Relaxed surfaces of PdV2O6 (P-1)

Miller indices refer to the conventional cell with roughly a = 4.9 Å, b = 3.6 Å, c = 6.7 Å, alpha = 94.0°, beta = 111.0°, gamma = 71.5°. A slab's termination, or an adsorbate's site, needn't be the most stable one. Unless it was free, the lattice is the bulk crystal's, which may come from another functional.

A (110) slab (36 O, 6 Pd and 12 V atoms), relaxed in r2SCAN+U with the first 22 atoms held:
54
Lattice="3.3151 6.3424 0 -6.7399 6.3424 0 0 0 23.7983" pbc="T T F"
O -2.385 5.991 8.809
O 2.643 5.991 8.809
O -4.656 7.476 9.256
O 0.372 7.476 9.256
O -3.633 3.842 9.702
O 1.395 3.842 9.702
V -2.186 2.437 9.945
V -3.898 8.779 9.945
O -0.662 1.875 10.504
O -2.375 8.217 10.504
Pd 0 0 10.647
Pd -1.712 6.342 10.647
O -1.05 4.468 10.79
O -2.763 10.81 10.79
V 0.473 3.906 11.349
V -1.239 10.248 11.349
O -4.82 8.842 11.592
O 0.208 8.842 11.592
O -3.797 5.209 12.037
O 1.231 5.209 12.037
O -6.068 6.694 12.485
O -1.04 6.694 12.485
O -1.604 1.841 6.24
O -3.315 8.184 6.24
O -1.995 4.592 6.468
O -3.708 10.935 6.469
V -0.929 3.202 6.836
V -2.641 9.546 6.837
O 0.815 2.857 7.084
O -0.897 9.201 7.084
Pd -5.186 7.323 7.245
Pd -0.158 7.324 7.245
O -4.503 5.467 7.35
O 0.524 5.468 7.351
V -3.095 4.733 8
V 1.932 4.733 8
O -1.61 3.275 8.432
O -3.322 9.618 8.432
O -0.103 3.066 12.86
O -1.814 9.412 12.864
V -5.355 7.951 13.292
V -0.331 7.953 13.295
O -3.95 7.213 13.941
O 1.077 7.219 13.945
Pd -3.268 5.357 14.05
Pd 1.762 5.363 14.05
O -2.53 3.48 14.208
O -4.238 9.829 14.212
V -0.784 3.137 14.456
V -2.494 9.484 14.459
O 0.285 1.75 14.824
O -1.433 8.091 14.826
O -0.112 4.5 15.051
O -1.816 10.845 15.056

A (110) slab with H2O added as an adsorbate (2 H, 37 O, 6 Pd and 12 V atoms), relaxed in r2SCAN+U with the first 16 atoms held:
57
Lattice="3.3151 6.3424 0 -6.7399 6.3424 0 0 0 23.7983" pbc="T T F"
O -1.604 1.841 6.241
O -3.315 8.184 6.242
O -1.995 4.592 6.47
O -3.708 10.935 6.471
V -0.929 3.202 6.838
V -2.641 9.546 6.838
O 0.815 2.857 7.085
O -0.897 9.201 7.086
Pd -5.186 7.323 7.246
Pd -0.158 7.324 7.247
O -4.503 5.467 7.352
O 0.524 5.468 7.353
V -3.095 4.733 8.001
V 1.932 4.733 8.002
O -1.61 3.275 8.433
O -3.322 9.618 8.433
O -2.311 5.985 8.776
O 2.696 5.988 8.802
O -4.777 7.506 9.291
O 0.283 7.56 9.303
O -3.728 3.876 9.557
O 1.315 3.865 9.571
V -2.264 2.487 10.003
V -4.063 8.786 10.035
O -0.822 1.869 10.646
O -2.512 8.247 10.579
Pd -1.865 6.371 10.686
O -1.226 4.476 10.814
Pd 3.142 6.361 10.753
O -2.948 10.842 10.806
V -1.315 10.439 11.126
V 0.423 4.078 11.239
O -3.977 5.477 11.622
O -5.024 8.902 11.577
O 0.014 8.931 11.623
O 1.04 5.497 11.661
O -1.46 6.848 12.699
O -6.539 6.72 12.832
O 0.111 3.41 12.983
O -1.713 9.808 12.956
V -0.495 8.178 13.163
V -5.612 8.142 13.33
O 0.946 7.624 13.745
O -3.995 7.763 13.701
Pd -2.955 6.099 13.895
Pd 2.021 5.993 14.061
O -1.987 4.416 14.151
V -2.064 10.321 14.561
O -3.669 10.736 14.622
V -0.488 3.879 14.756
O 0.493 2.191 14.881
O 0.497 5.207 15.042
O -4.439 5.279 14.951
O -1.203 8.667 15.062
H -0.506 8.583 15.727
O -1.112 3.36 16.398
H -1.752 4.006 16.724

A (110) slab with H2O added as an adsorbate (2 H, 37 O, 6 Pd and 12 V atoms), relaxed in r2SCAN+U with the first 16 atoms held:
57
Lattice="3.3151 6.3424 0 -6.7399 6.3424 0 0 0 23.7983" pbc="T T F"
O -1.604 1.841 6.241
O -3.315 8.184 6.242
O -1.995 4.592 6.47
O -3.708 10.935 6.471
V -0.929 3.202 6.838
V -2.641 9.546 6.838
O 0.815 2.857 7.085
O -0.897 9.201 7.086
Pd -5.186 7.323 7.246
Pd -0.158 7.324 7.247
O -4.503 5.467 7.352
O 0.524 5.468 7.353
V -3.095 4.733 8.001
V 1.932 4.733 8.002
O -1.61 3.275 8.433
O -3.322 9.618 8.433
O -2.336 5.997 8.788
O 2.712 5.985 8.787
O 0.258 7.523 9.296
O -4.763 7.551 9.329
O 1.306 3.868 9.546
O -3.723 3.869 9.557
V -2.327 2.452 10.034
V -4.014 8.822 10.042
O -0.807 1.897 10.589
O -2.539 8.227 10.645
Pd -1.889 6.369 10.729
Pd 3.17 6.384 10.707
O -1.239 4.507 10.755
O -2.932 10.842 10.813
V 0.406 4.131 11.115
V -1.282 10.436 11.172
O -3.956 5.487 11.643
O 1.037 5.532 11.572
O -0.01 8.913 11.596
O -5.02 8.985 11.655
O 0.223 0.524 12.753
O -1.503 6.716 12.824
O -0.07 3.525 12.873
O -1.644 9.778 12.948
V -0.578 8.124 13.29
V -5.554 8.199 13.274
O -4.076 7.578 13.732
O 0.989 7.709 13.706
Pd 2.057 6.073 13.931
Pd -2.988 5.946 14.072
O -3.741 10.714 14.213
V -0.35 3.933 14.511
V -2.177 10.181 14.596
O -1.989 4.312 14.669
O 0.531 2.398 14.928
O 0.56 5.274 14.933
O -1.272 8.539 14.877
O -4.535 5.131 15.023
H -4.08 9.348 16.166
O -3.131 9.417 16.355
H -2.796 8.515 16.459

A (110) slab with NH3 added as an adsorbate (3 H, 1 N, 36 O, 6 Pd and 12 V atoms), relaxed in r2SCAN+U with the first 16 atoms held:
58
Lattice="3.3151 6.3424 0 -6.7399 6.3424 0 0 0 23.7983" pbc="T T F"
O -1.604 1.841 6.241
O -3.315 8.184 6.242
O -1.995 4.592 6.47
O -3.708 10.935 6.471
V -0.929 3.202 6.838
V -2.641 9.546 6.838
O 0.815 2.857 7.085
O -0.897 9.201 7.086
Pd -5.186 7.323 7.246
Pd -0.158 7.324 7.247
O -4.503 5.467 7.352
O 0.524 5.468 7.353
V -3.095 4.733 8.001
V 1.932 4.733 8.002
O -1.61 3.275 8.433
O -3.322 9.618 8.433
O -2.337 5.998 8.789
O 2.713 5.985 8.784
O 0.256 7.521 9.295
O -4.764 7.552 9.331
O 1.306 3.868 9.546
O -3.721 3.87 9.56
V -2.331 2.451 10.034
V -4.016 8.823 10.043
O -0.805 1.901 10.586
O -2.542 8.227 10.65
Pd -1.892 6.37 10.732
Pd 3.17 6.387 10.704
O -1.238 4.511 10.756
O -2.931 10.844 10.815
V 0.407 4.138 11.112
V -1.283 10.435 11.179
O 1.04 5.54 11.566
O -0.007 8.909 11.594
O -3.958 5.486 11.651
O -5.026 8.986 11.658
O 0.213 0.533 12.749
O -1.512 6.713 12.83
O -0.061 3.548 12.878
O -1.64 9.768 12.947
V -0.587 8.124 13.294
V -5.566 8.205 13.275
O 0.984 7.717 13.715
O -4.091 7.59 13.753
Pd 2.05 6.081 13.932
Pd -2.993 5.958 14.086
O -3.733 10.729 14.194
V -0.347 3.943 14.515
V -2.178 10.201 14.602
O -1.984 4.33 14.685
O 0.493 2.393 14.929
O -1.273 8.546 14.873
O 0.576 5.272 14.967
O -4.54 5.149 15.051
H -3.826 8.861 16.107
N -3.097 9.497 16.425
H -2.444 8.978 17
H -3.546 10.225 16.969

A (110) slab with NH3 added as an adsorbate (3 H, 1 N, 36 O, 6 Pd and 12 V atoms), relaxed in r2SCAN+U with the first 16 atoms held:
58
Lattice="3.3151 6.3424 0 -6.7399 6.3424 0 0 0 23.7983" pbc="T T F"
O -1.604 1.841 6.241
O -3.315 8.184 6.242
O -1.995 4.592 6.47
O -3.708 10.935 6.471
V -0.929 3.202 6.838
V -2.641 9.546 6.838
O 0.815 2.857 7.085
O -0.897 9.201 7.086
Pd -5.186 7.323 7.246
Pd -0.158 7.324 7.247
O -4.503 5.467 7.352
O 0.524 5.468 7.353
V -3.095 4.733 8.001
V 1.932 4.733 8.002
O -1.61 3.275 8.433
O -3.322 9.618 8.433
O -2.314 5.985 8.784
O 2.69 5.998 8.79
O -4.77 7.52 9.294
O 0.263 7.553 9.333
O -3.72 3.869 9.547
O 1.306 3.868 9.559
V -2.303 2.482 10.043
V -4.043 8.792 10.033
O -0.829 1.885 10.65
O -2.517 8.243 10.586
Pd -1.857 6.387 10.704
Pd 3.136 6.37 10.732
O -1.218 4.502 10.815
O -2.95 10.854 10.755
V -1.306 10.481 11.113
V 0.43 4.092 11.177
O -3.988 5.54 11.567
O 1.07 5.485 11.649
O -5.035 8.908 11.592
O 0.004 8.988 11.659
O -1.497 6.878 12.748
O -6.537 6.71 12.83
O 0.075 3.425 12.946
O -1.777 9.888 12.877
V -5.613 8.123 13.292
V -0.533 8.205 13.275
O 0.941 7.586 13.749
O -4.042 7.719 13.713
Pd -2.975 6.083 13.929
Pd 2.038 5.954 14.084
O -2.017 4.388 14.191
V -2.055 10.287 14.515
V -0.463 3.858 14.6
O -3.692 10.67 14.691
O 0.44 2.203 14.871
O -1.205 8.74 14.929
O -4.451 5.276 14.961
O 0.491 5.146 15.052
H -2.149 2.56 16.107
N -1.385 3.157 16.423
H -0.743 2.599 16.974
H -1.79 3.892 16.991

A (110) slab (36 O, 6 Pd and 12 V atoms), relaxed in r2SCAN+U with the first 16 atoms held:
54
Lattice="3.3151 6.3424 0 -6.7399 6.3424 0 0 0 23.7983" pbc="T T F"
O -1.604 1.841 6.241
O -3.315 8.184 6.242
O -1.995 4.592 6.47
O -3.708 10.935 6.471
V -0.929 3.202 6.838
V -2.641 9.546 6.838
O 0.815 2.857 7.085
O -0.897 9.201 7.086
Pd -5.186 7.323 7.246
Pd -0.158 7.324 7.247
O -4.503 5.467 7.352
O 0.524 5.468 7.353
V -3.095 4.733 8.001
V 1.932 4.733 8.002
O -1.61 3.275 8.433
O -3.322 9.618 8.433
O -2.33 5.994 8.784
O 2.698 5.994 8.785
O -4.774 7.538 9.322
O 0.254 7.537 9.322
O -3.721 3.868 9.549
O 1.305 3.867 9.548
V -2.324 2.467 10.046
V -4.037 8.809 10.046
O -0.824 1.897 10.624
O -2.537 8.24 10.624
Pd -1.879 6.385 10.72
Pd 3.147 6.385 10.72
O -1.228 4.518 10.777
O -2.941 10.86 10.777
V 0.421 4.134 11.131
V -1.292 10.477 11.13
O -3.968 5.533 11.585
O 1.062 5.531 11.586
O -5.041 8.955 11.637
O -0.014 8.955 11.637
O 0.191 0.46 12.804
O -1.522 6.802 12.805
O -0.004 3.534 12.897
O -1.715 9.879 12.898
V -5.61 8.168 13.296
V -0.583 8.168 13.296
O -4.107 7.611 13.735
O 0.92 7.611 13.735
Pd -2.984 6.001 14.054
Pd 2.044 6.001 14.054
V -0.384 3.901 14.536
O -2.023 4.312 14.548
V -2.096 10.244 14.537
O -3.735 10.655 14.549
O 0.386 2.308 14.908
O -1.326 8.65 14.908
O -4.498 5.216 15.024
O 0.529 5.215 15.022
